Relaxed surfaces of BaAuC6 (R3m)

Miller indices refer to the conventional cell with roughly a = 4.9 Å, c = 65.5 Å. A slab's termination, or an adsorbate's site, needn't be the most stable one. Unless it was free, the lattice is the bulk crystal's, which may come from another functional.

A (01-12) slab (12 Au, 12 Ba and 72 C atoms), relaxed in r2SCAN+rVV10 with the first 35 atoms held:
96
Lattice="4.9367 0 0 0 22.0367 0 0 0 28.3804" pbc="T T F"
C 0 17.613 11.996
C 2.468 17.659 12.002
Au 2.468 7.693 12.139
C 0 12.259 12.732
C 2.468 12.288 12.739
Ba 0 1.616 12.784
C 1.234 20.834 13.135
C 3.702 20.834 13.135
Ba 0 5.508 13.292
C 1.237 12.167 13.44
C 3.7 12.167 13.44
C 2.468 17.428 13.409
C 0 17.473 13.416
Ba 0 9.389 13.798
C 0 20.743 13.842
C 2.468 20.769 13.845
C 1.234 17.383 14.122
C 3.703 17.383 14.122
Au 2.468 3.307 14.442
Ba 0 14.65 14.484
C 1.237 11.982 14.856
C 3.7 11.982 14.856
Au 2.468 7.325 14.966
C 0 20.585 15.258
C 2.468 20.558 15.254
C 1.234 17.197 15.535
C 3.703 17.197 15.535
C 0 11.89 15.564
C 2.468 11.92 15.565
Au 0 3.124 15.855
C 1.234 20.467 15.961
C 3.703 20.467 15.961
C 0 17.106 16.241
C 2.468 17.06 16.236
Au 0 7.14 16.379
Ba 2.468 15.483 7.255
Au 0 8.305 8.105
Ba 2.468 2.372 8.205
C 0 13.34 8.518
C 2.468 13.235 8.552
Ba 2.468 10.399 9.101
C 0 17.183 9.136
C 1.237 0.303 9.16
C 3.7 0.303 9.16
C 1.224 13.102 9.236
C 3.713 13.102 9.236
C 2.468 17.254 9.177
Ba 2.468 6.243 9.328
C 0 21.954 9.745
C 2.468 21.95 9.768
C 1.229 17.419 9.855
C 3.708 17.419 9.855
Au 0 4.047 10.147
C 1.228 12.738 10.648
C 3.708 12.738 10.648
Au 0 8.063 10.863
C 0 21.295 11.043
C 2.468 21.336 11.075
C 0 12.56 11.336
C 2.468 12.573 11.332
C 1.231 17.622 11.286
C 3.705 17.622 11.286
Au 2.468 3.73 11.577
C 1.234 21.098 11.732
C 3.703 21.098 11.732
C 0 11.657 16.971
C 2.468 11.667 16.976
Ba 2.468 5.062 17.233
Ba 2.468 1.151 17.345
C 1.233 20.25 17.377
C 3.704 20.25 17.377
C 0 16.573 17.572
C 2.468 16.562 17.579
C 1.23 11.508 17.658
C 3.707 11.508 17.658
C 2.468 20.132 18.072
C 0 20.153 18.076
C 1.228 16.226 18.2
C 3.708 16.226 18.2
Au 0 3.2 18.645
Au 0 6.186 19.089
C 1.223 11.116 19.051
C 3.714 11.116 19.051
C 1.226 15.405 19.39
C 3.711 15.405 19.39
C 0 19.909 19.52
C 2.468 19.906 19.52
C 0 10.83 19.745
C 2.468 10.941 19.722
Au 2.468 3.228 19.78
Ba 2.468 8.444 19.84
C 2.468 14.974 19.925
C 0 14.915 19.974
C 1.234 19.798 20.164
C 3.703 19.798 20.164
Ba 2.468 12.911 21.466

A (10-14) slab (12 Au, 12 Ba and 72 C atoms), relaxed in r2SCAN+rVV10 with the first 36 atoms held:
96
Lattice="4.9367 0 0 0 22.5829 0 0 0 28.1613" pbc="T T F"
C 0 13.222 11.988
C 2.468 13.25 11.977
C 0 18.625 12.048
C 2.468 18.67 12.037
Ba 0 6.454 12.277
C 0 22.219 12.583
C 2.468 22.246 12.576
C 1.235 18.851 12.726
C 3.702 18.851 12.726
Au 2.468 8.766 13.147
Ba 0 2.656 13.268
C 1.234 22.4 13.272
C 3.702 22.4 13.272
C 0 13.61 13.356
C 2.468 13.58 13.361
C 1.232 13.761 14.052
C 3.705 13.761 14.052
Ba 2.468 16.454 14.087
C 1.235 19.209 14.104
C 3.702 19.209 14.104
Au 2.468 4.846 14.17
Au 0 9.126 14.526
C 1.234 0.176 14.652
C 3.702 0.176 14.652
C 0 19.345 14.806
C 2.468 19.39 14.793
C 0 0.357 15.341
C 2.468 0.381 15.334
Ba 2.468 11.32 15.426
C 1.232 14.121 15.434
C 3.705 14.121 15.434
Au 0 5.207 15.548
C 0 14.329 16.114
C 2.468 14.301 16.124
C 0 19.749 16.174
C 2.468 19.704 16.185
Ba 0 14.151 7.097
Ba 2.468 1.908 7.596
C 2.468 22.251 8.346
C 2.468 16.323 8.4
C 0 16.382 8.433
C 0 22.521 8.351
Ba 2.468 5.676 8.457
C 1.241 16.821 8.972
C 3.695 16.821 8.972
C 1.225 22.189 9.03
C 3.712 22.189 9.03
C 2.468 12.759 9.1
Au 0 7.576 9.219
C 0 12.656 9.18
Au 0 3.893 9.849
C 1.242 12.817 9.859
C 3.695 12.817 9.859
C 1.239 17.665 10.143
C 3.698 17.665 10.143
Au 2.468 8.125 10.471
C 1.228 22.018 10.466
C 3.709 22.018 10.466
C 0 18.029 10.749
C 2.468 18.039 10.754
Ba 0 10.316 11.016
C 0 22.044 11.173
C 2.468 22.035 11.164
Au 2.468 4.092 11.345
C 1.238 13.093 11.288
C 3.698 13.093 11.288
Ba 2.468 7.378 16.093
C 0 0.901 16.655
C 2.468 0.893 16.667
C 1.237 19.799 16.889
C 3.7 19.799 16.889
C 1.229 1.214 17.293
C 3.707 1.214 17.293
Au 0 9.766 17.327
C 0 14.797 17.47
C 2.468 14.776 17.472
C 1.24 15.03 18.136
C 3.697 15.03 18.136
Au 0 6.855 18.204
C 1.24 19.764 18.333
C 3.697 19.764 18.333
C 1.228 1.981 18.515
C 3.709 1.981 18.515
Au 2.468 10.809 18.57
C 0 2.519 19.048
C 0 19.677 19.026
C 2.468 2.336 19.108
Au 2.468 8.105 19.052
C 2.468 19.611 19.076
Ba 2.468 4.796 19.522
Ba 0 12.664 19.524
C 1.242 15.536 19.503
C 3.695 15.536 19.503
C 0 15.763 20.167
C 2.468 15.88 20.179
Ba 0 18.176 21.163

A (10-11) slab (12 Au, 12 Ba and 72 C atoms), relaxed in r2SCAN+rVV10 with the first 36 atoms held:
96
Lattice="4.9367 0 0 -2.4684 21.898 0 0 0 28.4472" pbc="T T F"
C 0 13.357 12.015
C 2.468 13.386 12.01
C 1.234 0.042 12.166
C 3.702 0.042 12.166
Au 2.468 8.762 12.311
Au 2.468 4.72 12.575
C 0 0.09 12.877
C 2.468 0.115 12.875
C 0 18.651 13.095
C 2.468 18.697 13.092
C 2.468 13.449 13.431
C 0 13.479 13.432
Au 0 8.854 13.734
C -1.235 18.745 13.803
C 1.235 18.745 13.803
Au 0 4.813 13.997
C -1.232 13.496 14.144
C 1.232 13.496 14.144
C 0 0.209 14.297
C 2.468 0.181 14.299
Ba 2.468 16.134 14.687
C 1.234 0.229 15.01
C 3.703 0.229 15.01
Ba 2.468 10.84 15.032
C -1.235 18.836 15.224
C 1.235 18.836 15.224
Ba 2.468 6.934 15.287
Ba 2.468 3.017 15.542
C -1.232 13.589 15.568
C 1.232 13.589 15.568
C 0 18.838 15.939
C 2.468 18.884 15.935
C 2.468 13.635 16.281
C 0 13.665 16.276
C 1.234 0.32 16.433
C 3.703 0.32 16.433
Ba 0 15.215 7.361
C -1.234 21.315 7.962
C 1.234 21.315 7.962
Au 0 7.871 8.44
C 0 21.428 8.602
C 2.468 21.426 8.603
Au 0 5.036 8.66
C 0 13.34 9.147
C 2.468 13.442 9.092
C 0 17.147 9.116
C 2.468 17.092 9.078
Au 2.468 8.37 9.538
C -1.241 17.482 9.726
C 1.241 17.482 9.726
Au 2.468 4.734 9.792
C -1.241 13.363 9.849
C 1.241 13.363 9.849
C 0 21.669 10.045
C 2.468 21.652 10.049
Ba 0 10.606 10.218
C -1.233 21.76 10.745
C 1.233 21.76 10.745
Ba 0 2.783 10.988
C -1.239 18.087 11.036
C 1.239 18.087 11.036
Ba 0 6.699 11.312
C -1.238 13.356 11.303
C 1.238 13.356 11.303
C 0 18.324 11.703
C 2.468 18.331 11.71
Au 0 9.201 16.593
Au 0 4.999 16.852
C 0 0.485 17.113
C 2.468 0.457 17.136
C 0 18.678 17.361
C 2.468 18.686 17.353
C 0 13.836 17.701
C 2.468 13.811 17.697
Au 2.468 9.377 18.127
C -1.239 18.523 18.051
C 1.239 18.523 18.051
Au 2.468 5.187 18.301
C -1.24 13.917 18.399
C 1.24 13.917 18.399
C 0 0.978 18.47
C 2.468 0.987 18.492
C 1.231 1.323 19.108
C 3.706 1.323 19.108
Ba 0 7.285 19.109
C -1.241 18.089 19.429
C 1.241 18.089 19.429
Ba 0 11.409 19.461
C -1.245 14.063 19.848
C 1.245 14.063 19.848
C 0 17.84 20.076
C 2.468 17.798 20.129
Ba 0 3.352 20.166
C 0 14.058 20.545
C 2.468 14.183 20.597
Ba 0 16.13 22.037

A (11-26) slab (20 Au, 20 Ba and 120 C atoms), relaxed in r2SCAN+rVV10 with the first 54 atoms held:
160
Lattice="8.5507 0 0 2.8502 22.4023 0 0 0 27.7616" pbc="T T F"
Ba 4.275 9.78 12.035
C 4.276 21.31 12.109
C 5.7 21.336 12.115
C 8.551 21.337 12.116
C 9.975 21.311 12.11
C 2.847 12.421 12.632
C 5.703 12.421 12.632
C 7.126 12.45 12.639
C 9.976 12.45 12.639
C 3.563 17.823 12.588
C 4.988 17.824 12.588
C 7.838 17.823 12.586
C 9.263 17.824 12.587
Ba 8.551 1.59 12.715
Au 2.85 3.435 13.132
Au 5.7 3.435 13.132
Ba 4.275 14.955 13.204
C 3.563 21.039 13.314
C 6.413 21.038 13.313
C 7.838 21.039 13.313
C 10.688 21.038 13.314
Ba 8.551 5.418 13.58
C 3.561 12.149 13.838
C 4.989 12.149 13.838
C 7.837 12.15 13.833
C 9.265 12.15 13.833
C 7.126 17.507 13.781
C 9.976 17.506 13.781
C 2.851 17.552 13.791
C 5.7 17.551 13.791
Au 2.85 7.387 14.025
Au 5.7 7.386 14.025
Ba 8.551 9.236 14.443
C 4.275 20.793 14.523
C 5.7 20.767 14.518
C 8.551 20.766 14.517
C 9.976 20.792 14.523
C 2.85 11.907 15.046
C 5.7 11.906 15.046
C 7.123 11.878 15.04
C 9.979 11.877 15.04
C 3.563 17.279 14.994
C 4.988 17.28 14.994
C 7.838 17.279 14.995
C 9.263 17.28 14.996
Ba 4.275 1.046 15.123
Au 1.425 2.892 15.54
Au 7.126 2.891 15.54
Ba 8.551 14.411 15.612
C 3.563 20.496 15.721
C 6.413 20.494 15.721
C 7.838 20.495 15.722
C 10.688 20.494 15.721
Ba 4.275 4.874 15.988
Ba 7.25 15.429 7.606
Ba 8.551 2.757 7.788
Ba 3.369 15.774 7.802
Au 2.867 4.847 8.513
Au 5.685 4.842 8.512
C 6.497 22.198 8.628
C 7.753 22.198 8.628
C 0.689 0.459 8.804
C 7.86 0.46 8.804
C 5.732 17.544 8.912
C 7.09 17.67 8.951
C 10.032 18.039 8.991
C 2.761 18.134 8.976
C 7.889 13.41 9.079
C 9.243 13.635 9.11
Ba 8.551 6.506 9.172
C 3.616 13.675 9.182
C 4.983 13.803 9.172
Au 2.868 8.358 9.325
Au 5.689 8.362 9.324
Ba 8.553 10.537 9.594
C 5.657 21.923 9.719
C 8.593 21.925 9.719
C 4.25 22.108 9.769
C 10 22.11 9.77
Ba 4.275 2.238 10.121
C 5.001 17.88 10.104
C 3.58 18.042 10.128
C 7.814 17.959 10.131
C 9.225 18.064 10.146
C 7.143 13.091 10.244
C 5.702 13.161 10.241
C 9.979 13.162 10.244
C 2.869 13.149 10.255
Au 1.409 4.002 10.798
Au 7.142 4.001 10.798
C 3.562 21.647 10.925
C 6.409 21.581 10.9
C 7.842 21.582 10.9
C 10.688 21.649 10.925
Ba 4.277 5.975 11.302
C 3.565 12.744 11.426
C 4.997 12.737 11.409
C 7.843 12.794 11.449
C 9.267 12.782 11.431
C 5.696 17.905 11.351
C 7.12 17.93 11.367
C 2.851 17.982 11.359
C 9.97 18.01 11.364
Au 1.402 8.071 11.719
Au 7.15 8.076 11.719
C 3.565 11.626 16.245
C 4.985 11.624 16.245
C 7.838 11.583 16.244
C 9.262 11.583 16.245
C 2.85 16.975 16.189
C 5.702 16.974 16.189
C 7.123 17.013 16.198
C 9.981 17.011 16.198
Au 1.419 6.867 16.43
Au 7.131 6.868 16.431
C 4.281 20.232 16.929
C 9.97 20.229 16.928
C 5.7 20.267 16.936
C 8.551 20.265 16.936
Ba 4.274 8.446 17.406
C 2.839 11.299 17.442
C 5.71 11.296 17.441
C 7.129 11.258 17.441
C 9.971 11.257 17.441
C 3.568 16.749 17.408
C 7.84 16.736 17.404
C 9.264 16.735 17.404
C 4.985 16.75 17.408
Ba 8.551 0.483 17.544
Au 2.872 2.471 17.906
Au 5.678 2.469 17.905
Ba 8.549 4.369 18.076
C 3.553 19.996 18.146
C 10.697 19.99 18.144
C 7.823 20.048 18.151
C 6.426 20.051 18.152
Ba 4.289 13.782 18.456
C 7.842 10.78 18.597
C 9.259 10.78 18.597
C 3.567 10.897 18.616
C 4.982 10.896 18.616
C 7.113 16.399 18.595
C 9.993 16.397 18.595
C 2.846 16.475 18.616
C 5.708 16.478 18.616
Au 2.847 5.811 18.766
Au 5.703 5.815 18.767
C 8.639 19.847 19.264
C 9.891 19.849 19.28
C 4.358 19.867 19.283
C 5.61 19.862 19.267
Ba 8.554 7.905 19.648
C 7.048 10.147 19.608
C 1.501 10.151 19.61
C 2.812 10.186 19.586
C 5.738 10.19 19.588
C 7.923 16.046 19.684
C 9.182 16.043 19.683
C 3.635 16.221 19.76
C 4.92 16.218 19.759

A (02-21) slab (20 Au, 20 Ba and 120 C atoms), relaxed in r2SCAN+rVV10 with the first 59 atoms held:
160
Lattice="4.9367 0 0 -2.4684 43.7263 0 0 0 26.3097" pbc="T T F"
Au 0 30.43 11.226
C 1.232 13.169 11.375
C 3.705 13.169 11.375
C 2.468 35.032 11.379
C 0 35.062 11.377
C 1.235 18.426 11.548
C 3.702 18.426 11.548
C 0 40.243 11.546
C 2.468 40.289 11.547
Ba 2.468 2.604 11.745
Ba 2.468 6.527 11.873
Ba 2.468 10.439 12
Ba 2.468 15.742 12.173
C 0 21.696 12.367
C 2.468 21.724 12.368
C -1.234 43.559 12.367
C 1.234 43.559 12.367
Au 2.468 26.336 12.519
Au 2.468 30.383 12.651
C 1.232 13.122 12.802
C 3.705 13.122 12.802
C 0 34.986 12.798
C 2.468 35.015 12.802
C 1.235 18.379 12.972
C 3.702 18.379 12.972
C 0 40.242 12.973
C 2.468 40.196 12.97
C 1.234 21.674 13.079
C 3.702 21.674 13.079
C 0 43.537 13.08
C 2.468 43.563 13.08
Au 0 4.448 13.231
Au 0 8.498 13.363
C 0 13.129 13.514
C 2.468 13.099 13.516
C -1.237 34.963 13.511
C 1.237 34.963 13.511
C 0 18.31 13.683
C 2.468 18.357 13.684
C -1.234 40.22 13.685
C 1.234 40.22 13.685
Ba 0 24.398 13.881
Ba 0 28.321 14.009
Ba 0 32.232 14.137
Ba 0 37.535 14.31
C 1.234 21.626 14.504
C 3.702 21.626 14.504
C 0 43.517 14.505
C 2.468 43.49 14.503
Au 2.468 4.403 14.655
Au 2.468 8.451 14.787
C 0 13.053 14.934
C 2.468 13.083 14.938
C -1.237 34.916 14.939
C 1.237 34.916 14.939
C 0 18.309 15.109
C 2.468 18.263 15.107
C -1.234 40.172 15.108
C 1.234 40.172 15.108
Ba 1.352 24.898 6.932
Ba 0 15.994 6.99
Ba 1.244 37.589 7.08
C 1.235 43.348 8.123
C -1.235 43.35 8.124
C 2.481 23.031 8.311
C 0.014 23.054 8.302
Au -0.134 27.347 8.336
Au -0.071 30.253 8.473
C 0.005 35.516 8.522
C 2.464 35.506 8.525
C 1.228 14.158 8.665
C 3.708 14.158 8.665
C 1.229 17.725 8.749
C 3.708 17.724 8.749
C 0.005 39.391 8.813
C 2.464 39.399 8.808
C 0 43.405 8.766
C 2.468 43.407 8.77
C -1.22 22.714 8.934
C 1.244 22.714 8.958
C -1.233 35.336 9.219
C 1.233 35.34 9.244
Au 2.469 4.645 9.342
C 0 13.823 9.32
C 2.468 13.822 9.294
C 0 17.98 9.443
C 2.468 17.989 9.417
Ba 2.425 32.55 9.387
Au 2.469 8.566 9.463
C -1.235 39.713 9.454
C 1.235 39.722 9.472
Ba 2.399 28.428 10.027
C 0 43.501 10.228
C 2.468 43.515 10.228
C -1.226 22.176 10.279
C 1.24 22.181 10.296
Au 0 4.544 10.463
Au 0 8.605 10.602
C 0 13.339 10.684
C 2.468 13.297 10.658
C -1.234 35.106 10.664
C 1.234 35.12 10.68
C 0 18.316 10.847
C 2.468 18.361 10.824
C -1.235 40.148 10.835
C 1.235 40.152 10.849
C -1.235 43.537 10.932
C 1.235 43.537 10.932
C 0.004 21.979 10.965
C 2.475 21.983 10.964
Au -0.017 26.489 11.158
C 0 21.686 15.219
C 2.468 21.717 15.199
C -1.234 43.571 15.213
C 1.235 43.577 15.198
Au 2.469 26.168 15.367
Au 2.47 30.369 15.502
C 3.702 13.082 15.637
C 0 34.804 15.648
C 2.468 34.813 15.633
C 1.235 13.067 15.651
C 1.233 18.121 15.812
C 3.704 18.125 15.798
C 2.468 40.118 15.813
C 0 40.151 15.817
Ba -0.031 6.287 15.933
C 1.237 0.171 16.626
C 3.705 0.171 16.603
C 2.469 22.049 16.603
C 0 22.056 16.627
Ba -0.021 10.388 16.687
Au 0.001 26.231 16.825
Au 0.002 30.2 16.946
C 0 34.346 17.035
C 2.468 34.371 17.013
C 1.236 13.168 17.111
C 3.701 13.171 17.086
C 3.704 17.598 17.141
C 1.234 17.589 17.159
C 0.002 0.423 17.285
C 2.472 0.431 17.287
C -1.238 22.317 17.278
C 1.238 22.318 17.278
C 0 40.077 17.284
C 2.468 40.072 17.279
Au 2.416 4.948 17.511
Au 2.431 7.996 17.531
C -1.239 34.049 17.656
C 1.238 34.048 17.656
C -0.004 13.274 17.817
C 2.473 13.288 17.819
C -0.004 17.231 17.785
C 2.473 17.223 17.78
Ba 2.469 28.189 17.876
C -1.236 40.051 17.931
C 1.236 40.053 17.931
Ba 2.47 24.224 18.538
Ba 3.726 2.194 18.76
Ba 2.47 32.095 18.814
Ba 3.717 15.263 19.355

A (02-21) slab (20 Au, 20 Ba and 120 C atoms), relaxed in r2SCAN+rVV10 with the first 56 atoms held:
160
Lattice="4.9367 0 0 -2.4684 43.7263 0 0 0 26.3547" pbc="T T F"
C 2.468 21.744 11.244
C 0 21.769 11.244
C -1.234 43.607 11.243
C 1.234 43.607 11.243
Au 0 26.381 11.395
Au 0 30.43 11.527
C 1.232 13.169 11.675
C 3.705 13.169 11.675
C 2.468 35.032 11.68
C 0 35.062 11.678
C 1.235 18.426 11.848
C 3.702 18.426 11.848
C 0 40.243 11.847
C 2.468 40.289 11.847
Ba 2.468 2.604 12.045
Ba 2.468 6.527 12.173
Ba 2.468 10.439 12.301
Ba 2.468 15.742 12.474
C 0 21.696 12.667
C 2.468 21.724 12.669
C -1.234 43.559 12.668
C 1.234 43.559 12.668
Au 2.468 26.336 12.819
Au 2.468 30.383 12.951
C 1.232 13.122 13.103
C 3.705 13.122 13.103
C 0 34.986 13.098
C 2.468 35.015 13.102
C 1.235 18.379 13.272
C 3.702 18.379 13.272
C 0 40.242 13.273
C 2.468 40.196 13.271
C 1.234 21.674 13.38
C 3.702 21.674 13.38
C 0 43.537 13.38
C 2.468 43.563 13.381
Au 0 4.448 13.531
Au 0 8.498 13.663
C 0 13.129 13.814
C 2.468 13.099 13.816
C -1.237 34.963 13.812
C 1.237 34.963 13.812
C 0 18.31 13.983
C 2.468 18.357 13.984
C -1.234 40.22 13.985
C 1.234 40.22 13.985
Ba 0 24.398 14.182
Ba 0 28.321 14.31
Ba 0 32.232 14.437
Ba 0 37.535 14.61
C 1.234 21.626 14.804
C 3.702 21.626 14.804
C 0 43.517 14.805
C 2.468 43.49 14.804
Au 2.468 4.403 14.956
Au 2.468 8.451 15.088
Ba 1.392 24.642 7.406
Ba 1.247 37.568 7.394
Ba 0 15.359 7.584
Ba -0.002 10.826 7.961
Ba -0.001 6.545 8.239
C 1.233 0.093 8.424
C 3.704 0.092 8.424
C 0.012 22.641 8.518
C 2.477 22.595 8.518
Au -0.167 27.205 8.613
C 1.226 13.075 8.794
C 3.711 13.076 8.795
Au -0.081 30.196 8.764
C 0.005 35.493 8.822
C 2.465 35.48 8.823
C 0 0.036 9.08
C 2.468 0.033 9.076
C 0.005 39.385 9.114
C 2.465 39.392 9.11
C -1.224 22.31 9.156
C 1.24 22.305 9.179
Au 2.466 8.609 9.285
C 1.232 17.136 9.274
C 3.705 17.136 9.273
Au 2.467 4.805 9.461
C 2.468 13.116 9.491
C 0 13.151 9.535
C -1.233 35.318 9.519
C 1.233 35.323 9.543
Ba 2.427 32.533 9.734
C 2.468 17.569 9.847
C -1.234 39.708 9.755
C 1.235 39.717 9.774
C 0 17.562 9.873
Ba 2.384 28.396 10.291
C -1.232 21.874 10.54
C 0 43.639 10.535
C 2.468 43.662 10.538
C 1.235 21.879 10.556
Au -0.002 4.503 10.747
Au -0.002 8.696 10.776
C 0 13.193 10.975
C 2.468 13.168 10.952
C -1.234 35.102 10.966
C 1.234 35.117 10.982
C 2.468 18.263 11.14
C -1.235 40.148 11.135
C 1.236 40.151 11.149
C 0 18.223 11.167
C -0.006 13.045 15.241
C 2.466 13.023 15.239
C -1.238 34.924 15.262
C 1.238 34.924 15.262
C 0.002 17.907 15.354
C 2.473 17.919 15.356
C -1.235 40.209 15.421
C 1.236 40.209 15.422
C 0 21.72 15.521
C 2.468 21.75 15.498
C -1.235 43.581 15.498
C 1.234 43.576 15.514
Au 2.471 26.245 15.61
Au 2.469 30.268 15.713
C 1.23 12.972 15.932
C 3.695 12.967 15.945
C 1.238 17.625 16
C 3.707 17.618 16.012
C 0 34.903 15.964
C 2.468 34.927 15.969
C 0 40.219 16.126
C 2.468 40.194 16.126
Ba 0.053 6.352 16.176
C 1.231 0.19 16.9
C 3.699 0.19 16.923
C 0 22.21 16.895
C 2.468 22.209 16.87
Au 0.003 26.27 16.862
Au 0.001 30.158 16.853
C 1.24 16.919 17.258
C 3.71 16.908 17.275
C 1.23 12.761 17.355
C 3.686 12.772 17.382
C 0 34.891 17.436
C 2.468 34.895 17.44
C -1.238 22.552 17.518
C 1.238 22.552 17.518
C -0.003 0.448 17.578
C 2.464 0.459 17.58
C 2.469 40.248 17.593
C 0 40.252 17.596
Au 2.552 4.941 17.75
Au 2.567 7.872 17.845
C 0.012 16.503 17.878
C 2.473 16.512 17.869
C 2.452 12.537 18.074
C -0.009 12.73 18.079
C -1.233 34.881 18.078
C 1.233 34.88 18.078
C -1.235 40.284 18.236
C 1.235 40.281 18.235
Ba 0.157 10.223 18.315
Ba 2.47 24.628 18.618
Ba 1.199 2.239 19.035
Ba 1.331 14.689 19.543

A (11-26) slab (20 Au, 20 Ba and 120 C atoms), relaxed in r2SCAN+rVV10 with the first 96 atoms held:
160
Lattice="8.5507 0 0 2.8502 22.4023 0 0 0 31.9281" pbc="T T F"
Au 1.425 3.979 12.534
Au 7.126 3.979 12.534
Ba 8.551 15.499 12.606
C 3.563 21.583 12.715
C 6.413 21.582 12.715
C 7.838 21.583 12.716
C 10.688 21.582 12.715
Ba 4.275 5.962 12.982
C 3.561 12.694 13.235
C 4.989 12.694 13.235
C 7.837 12.693 13.24
C 9.265 12.693 13.24
C 5.7 18.05 13.182
C 2.85 18.051 13.183
C 7.126 18.096 13.193
C 9.975 18.095 13.193
Au 1.425 7.93 13.427
Au 7.126 7.93 13.427
Ba 4.275 9.78 13.845
C 4.276 21.31 13.919
C 5.7 21.336 13.925
C 8.551 21.337 13.925
C 9.975 21.311 13.919
C 2.847 12.421 14.441
C 5.703 12.421 14.441
C 7.126 12.45 14.448
C 9.976 12.45 14.448
C 3.563 17.823 14.397
C 4.988 17.824 14.397
C 7.838 17.823 14.396
C 9.263 17.824 14.396
Ba 8.551 1.59 14.525
Au 2.85 3.435 14.942
Au 5.7 3.435 14.942
Ba 4.275 14.955 15.014
C 3.563 21.039 15.123
C 6.413 21.038 15.123
C 7.838 21.039 15.123
C 10.688 21.038 15.123
Ba 8.551 5.418 15.39
C 3.561 12.149 15.648
C 4.989 12.149 15.648
C 7.837 12.15 15.643
C 9.265 12.15 15.643
C 7.126 17.507 15.59
C 9.976 17.506 15.59
C 2.851 17.552 15.601
C 5.7 17.551 15.6
Au 2.85 7.387 15.835
Au 5.7 7.386 15.834
Ba 8.551 9.236 16.252
C 4.275 20.793 16.333
C 5.7 20.767 16.327
C 8.551 20.766 16.327
C 9.976 20.792 16.333
C 7.123 11.878 16.849
C 9.979 11.877 16.849
C 3.563 17.279 16.804
C 4.988 17.28 16.804
C 7.838 17.279 16.805
C 9.263 17.28 16.805
Ba 4.275 1.046 16.933
C 2.85 11.907 16.856
C 5.7 11.906 16.856
Au 1.425 2.892 17.35
Au 7.126 2.891 17.349
Ba 8.551 14.411 17.422
C 3.563 20.496 17.531
C 6.413 20.494 17.531
C 7.838 20.495 17.531
C 10.688 20.494 17.53
Ba 4.275 4.874 17.798
C 2.85 16.963 17.998
C 5.7 16.962 17.998
C 7.126 17.008 18.008
C 9.975 17.007 18.008
C 3.561 11.606 18.051
C 4.989 11.606 18.051
C 7.837 11.605 18.055
C 9.265 11.605 18.055
Au 1.425 6.842 18.242
Au 7.126 6.843 18.242
Ba 4.275 8.692 18.66
C 4.276 20.222 18.734
C 5.7 20.248 18.74
C 8.551 20.249 18.74
C 9.975 20.224 18.735
C 3.563 16.735 19.212
C 4.988 16.736 19.213
C 7.838 16.735 19.211
C 9.263 16.736 19.212
Ba 8.551 0.502 19.34
C 2.847 11.334 19.257
C 5.703 11.334 19.257
C 7.126 11.363 19.263
C 9.976 11.363 19.263
C 3.659 1.416 8.536
C 4.892 1.417 8.536
Ba 8.55 2.962 9.046
C 2.758 0.712 9.383
C 5.792 0.711 9.383
C 1.385 0.768 9.392
C 7.166 0.767 9.392
Au 2.846 4.955 10.225
Au 5.704 4.954 10.225
C 0.72 0.097 10.437
C 7.83 0.096 10.437
C 6.411 22.38 10.38
C 7.84 22.38 10.38
Ba 8.55 6.569 10.891
Ba 8.551 11.012 10.923
C 3.66 13.235 10.975
C 4.891 13.235 10.975
Au 2.875 8.411 11.093
Au 5.675 8.412 11.093
C 5.7 21.925 11.53
C 8.551 21.925 11.53
C 4.277 21.973 11.548
C 9.974 21.97 11.548
Ba 4.275 2.397 11.771
C 2.756 12.992 12.037
C 5.794 12.992 12.037
C 7.176 12.991 12.015
C 9.925 12.991 12.015
C 3.661 18.197 12.048
C 4.891 18.198 12.047
Ba 4.278 13.84 19.645
Au 2.878 2.479 19.698
Au 5.673 2.479 19.698
C 6.51 20.068 19.871
C 7.739 20.071 19.869
Ba 8.551 4.476 19.95
C 7.123 16.237 20.344
C 9.978 16.238 20.344
C 2.85 16.338 20.389
C 5.701 16.338 20.39
C 3.562 11.026 20.47
C 4.988 11.026 20.47
C 7.829 11.099 20.484
C 9.272 11.099 20.484
Au 2.875 6.286 20.562
Au 5.675 6.286 20.562
C 7.829 15.543 21.364
C 9.273 15.544 21.364
Ba 8.55 8.409 21.46
C 3.557 15.806 21.514
C 4.994 15.806 21.515
C 1.378 10.726 21.684
C 2.759 10.683 21.652
C 5.791 10.683 21.652
C 7.173 10.726 21.684
C 7.163 14.776 22.342
C 9.939 14.776 22.342
C 2.755 14.947 22.414
C 5.796 14.947 22.415
C 3.659 10.329 22.684
C 4.892 10.329 22.683
Ba 8.551 12.594 23.348
C 3.66 14.234 23.25
C 4.89 14.234 23.25
